Relaxed structures: P-6m2 MoP(10-11) on P21/c As2Se3(010)

4 cells of MoP(10-11) on 1 of As2Se3(010), with [11-2-3] along [100]; the film is strained by +0.4% and −5.0% in the plane and +1.5% along its normal. The learned potential PET-MAD placed the film on the substrate, for up to three pairs of terminations. DFT then relaxed up to 6 Å on each side of the interface, with the rest of the substrate held and the rest of the film rigid, and the same atoms of each slab alone.

The strained slab of P-6m2 MoP(10-11) alone (24 Mo and 24 P atoms), relaxed in r2SCAN+rVV10:
48
Lattice="4.3063 0 0 -0.1093 12.1222 0 0 0 24" pbc="T T F"
P 0.252 0.503 6.607
Mo 2.425 1.42 6.562
P 3.454 3.533 6.606
Mo 1.321 4.451 6.562
P 2.351 6.564 6.606
Mo 0.218 7.481 6.562
P 1.247 9.594 6.607
Mo 3.42 10.512 6.562
Mo 0.316 2.3 8.564
Mo 3.518 5.331 8.564
Mo 2.414 8.361 8.564
Mo 1.31 11.392 8.564
P 2.467 1.398 8.902
P 1.364 4.428 8.902
P 0.26 7.459 8.902
P 3.462 10.489 8.902
Mo 3.575 0.126 10.673
Mo 2.471 3.157 10.673
Mo 1.367 6.187 10.673
Mo 0.264 9.218 10.673
P 0.328 2.26 11.014
P 3.53 5.29 11.014
P 2.426 8.321 11.015
P 1.322 11.351 11.015
Mo 1.418 0.975 12.783
Mo 0.315 4.005 12.783
Mo 3.517 7.036 12.783
Mo 2.413 10.067 12.783
P 3.577 0.089 13.15
P 2.473 3.12 13.15
P 1.369 6.15 13.15
P 0.265 9.181 13.15
Mo 3.568 1.828 14.894
Mo 2.464 4.859 14.894
Mo 1.36 7.889 14.894
Mo 0.256 10.92 14.894
P 1.428 0.947 15.277
P 0.324 3.977 15.277
P 3.526 7.008 15.277
P 2.422 10.038 15.277
Mo 1.469 2.707 16.918
Mo 0.365 5.737 16.918
Mo 3.567 8.768 16.918
Mo 2.463 11.799 16.918
P 3.626 1.791 17.462
P 2.522 4.822 17.462
P 1.418 7.852 17.462
P 0.315 10.883 17.462
